Relaxed surfaces of Na3AgO2 (Ibam)

Miller indices refer to the conventional cell with roughly a = 5.5 Å, b = 10.9 Å, c = 5.9 Å. A slab's termination, or an adsorbate's site, needn't be the most stable one. Unless it was free, the lattice is the bulk crystal's, which may come from another functional.

A (121) slab with OH added as an adsorbate (12 Ag, 1 H, 36 Na and 25 O atoms, net moment 1 μB), relaxed in HSE06+D4 with the first 47 atoms held:
74
Lattice="8.0066 0 0 -0.6363 13.4635 0 0 0 24.4615" pbc="T T F"
Ag 1.682 1.495 6.473
Na 2.564 5.279 6.941
Na 2.194 11.815 6.919
Na 6.157 11.769 6.937
Na 6.49 5.145 7.009
Na 4.796 1.846 7.062
Na 4.408 8.484 7.088
Ag 7.308 9.121 7.633
O 4.13 10.8 7.624
Ag 7.588 2.442 7.697
O 4.498 4.07 7.682
O 0.25 10.964 7.718
O 2.967 0.557 7.799
O 6.652 0.602 7.775
O 0.63 4.203 7.761
O 6.348 7.288 7.776
O 2.634 7.29 7.973
Na 0.499 6.553 8.391
Na 2.185 9.516 8.467
Na 0.039 13.1 8.491
Na 4.152 12.914 8.626
Na 2.615 3.11 8.686
Na 4.465 6.231 8.729
Ag 5.531 3.562 9.429
Ag 5.176 10.265 9.363
Na 6.587 0.869 10.136
Na 6.318 7.609 10.102
Na 0.085 10.812 10.103
Na 2.614 0.678 10.195
Na 0.423 4.218 10.192
Na 2.32 7.385 10.257
O 0.212 6.451 10.846
O -0.135 13.184 10.802
O 1.98 9.644 10.877
Ag 3.009 11.45 10.893
O 2.372 2.903 10.986
O 4.043 13.291 10.975
Ag 3.406 4.745 11.068
O 4.436 6.551 11.084
O 6.203 9.744 11.116
O 6.551 3.01 11.159
Na 4.096 8.809 11.705
Na 0.465 1.862 11.825
Na 4.438 2.053 11.766
Na 5.992 11.976 11.77
Na 6.331 5.382 11.858
Na 0.098 8.585 11.859
Ag 0.858 12.662 12.546
Ag 1.21 5.923 12.592
Na 3.784 13.133 13.262
Na 2.256 3.241 13.35
Na 4.169 6.455 13.428
Na 1.924 10.094 13.379
Na 6.295 3.059 13.511
Na 5.931 9.794 13.542
O 3.683 8.699 13.965
O 4.161 2.235 14.09
O 5.72 11.976 14.121
Ag 7.283 0.371 14.243
O 0.335 2.174 14.153
O 6.091 5.293 14.233
O 0.024 8.932 14.207
O 2.227 5.396 14.337
Ag 7.006 7.131 14.333
O 1.881 12.174 14.299
Na 2.077 0.887 14.93
Na 0.188 4.365 14.989
Na 1.811 7.591 14.955
Na -0.165 11.179 14.992
Na 4.194 4.331 15.099
Na 3.956 11.755 15.602
Ag 4.785 1.246 15.752
O 4.415 13.256 17.188
H 4.752 0.081 18.048

A (121) slab with OH added as an adsorbate (12 Ag, 1 H, 36 Na and 25 O atoms, net moment 1 μB), relaxed in HSE06+D4 with the first 47 atoms held:
74
Lattice="8.0066 0 0 -0.6363 13.4635 0 0 0 24.4615" pbc="T T F"
Ag 1.682 1.495 6.473
Na 2.564 5.279 6.941
Na 2.194 11.815 6.919
Na 6.157 11.769 6.937
Na 6.49 5.145 7.009
Na 4.796 1.846 7.062
Na 4.408 8.484 7.088
Ag 7.308 9.121 7.633
O 4.13 10.8 7.624
Ag 7.588 2.442 7.697
O 4.498 4.07 7.682
O 0.25 10.964 7.718
O 2.967 0.557 7.799
O 6.652 0.602 7.775
O 0.63 4.203 7.761
O 6.348 7.288 7.776
O 2.634 7.29 7.973
Na 0.499 6.553 8.391
Na 2.185 9.516 8.467
Na 0.039 13.1 8.491
Na 4.152 12.914 8.626
Na 2.615 3.11 8.686
Na 4.465 6.231 8.729
Ag 5.531 3.562 9.429
Ag 5.176 10.265 9.363
Na 6.587 0.869 10.136
Na 6.318 7.609 10.102
Na 0.085 10.812 10.103
Na 2.614 0.678 10.195
Na 0.423 4.218 10.192
Na 2.32 7.385 10.257
O 0.212 6.451 10.846
O -0.135 13.184 10.802
O 1.98 9.644 10.877
Ag 3.009 11.45 10.893
O 2.372 2.903 10.986
O 4.043 13.291 10.975
Ag 3.406 4.745 11.068
O 4.436 6.551 11.084
O 6.203 9.744 11.116
O 6.551 3.01 11.159
Na 4.096 8.809 11.705
Na 0.465 1.862 11.825
Na 4.438 2.053 11.766
Na 5.992 11.976 11.77
Na 6.331 5.382 11.858
Na 0.098 8.585 11.859
Ag 0.856 12.624 12.531
Ag 1.22 5.951 12.647
Na 1.85 10.015 13.245
Na 3.812 13.198 13.319
Na 6.335 3.13 13.399
Na 4.159 6.485 13.351
Na 5.992 9.786 13.498
Na 2.287 3.353 13.597
O 3.995 1.831 13.965
O 3.78 8.951 14.059
O 0.285 2.18 14.207
O 6.065 5.354 14.166
O 0.045 8.933 14.19
O 5.752 11.96 14.167
Ag 7.268 0.377 14.304
Ag 7.028 7.138 14.286
O 1.889 12.045 14.259
O 2.341 5.572 14.382
Na 2.137 0.829 14.835
Na 1.847 7.693 14.954
Na -0.145 11.155 14.967
Na 3.854 11.163 15.069
Na 7.69 4.113 15.472
Ag 4.919 2.321 15.671
Na 4.398 5.045 15.655
O 5.864 3.671 16.965
H 5.885 3.356 17.868

A (121) slab (12 Ag, 36 Na and 24 O atoms), relaxed in HSE06+D4 with the first 47 atoms held:
72
Lattice="8.0066 0 0 -0.6363 13.4635 0 0 0 24.4615" pbc="T T F"
Ag 1.682 1.495 6.473
Na 2.564 5.279 6.941
Na 2.194 11.815 6.919
Na 6.157 11.769 6.937
Na 6.49 5.145 7.009
Na 4.796 1.846 7.062
Na 4.408 8.484 7.088
Ag 7.308 9.121 7.633
O 4.13 10.8 7.624
Ag 7.588 2.442 7.697
O 4.498 4.07 7.682
O 0.25 10.964 7.718
O 2.967 0.557 7.799
O 6.652 0.602 7.775
O 0.63 4.203 7.761
O 6.348 7.288 7.776
O 2.634 7.29 7.973
Na 0.499 6.553 8.391
Na 2.185 9.516 8.467
Na 0.039 13.1 8.491
Na 4.152 12.914 8.626
Na 2.615 3.11 8.686
Na 4.465 6.231 8.729
Ag 5.531 3.562 9.429
Ag 5.176 10.265 9.363
Na 6.587 0.869 10.136
Na 6.318 7.609 10.102
Na 0.085 10.812 10.103
Na 2.614 0.678 10.195
Na 0.423 4.218 10.192
Na 2.32 7.385 10.257
O 0.212 6.451 10.846
O -0.135 13.184 10.802
O 1.98 9.644 10.877
Ag 3.009 11.45 10.893
O 2.372 2.903 10.986
O 4.043 13.291 10.975
Ag 3.406 4.745 11.068
O 4.436 6.551 11.084
O 6.203 9.744 11.116
O 6.551 3.01 11.159
Na 4.096 8.809 11.705
Na 0.465 1.862 11.825
Na 4.438 2.053 11.766
Na 5.992 11.976 11.77
Na 6.331 5.382 11.858
Na 0.098 8.585 11.859
Ag 0.881 12.631 12.52
Ag 1.231 5.929 12.588
Na 1.945 9.956 13.23
Na 2.256 3.27 13.338
Na 3.8 13.101 13.272
Na 6.372 3.102 13.46
Na 4.22 6.691 13.48
Na 5.907 9.65 13.56
O 3.777 8.904 13.982
O 0.378 2.126 14.188
O 4.084 2.165 14.161
O 6.16 5.236 14.241
O 0.052 8.904 14.185
O 5.771 12.009 14.197
Ag 7.429 0.308 14.272
O 2.266 5.396 14.32
O 1.908 12.134 14.263
Ag 7.088 7.083 14.353
Na 2.237 0.885 14.868
Na 2.005 7.715 14.858
Na -0.081 11.048 14.929
Na 0.251 4.421 15.007
Na 4.21 4.396 15.004
Na 3.845 10.916 14.983
Ag 5.329 1.276 15.549
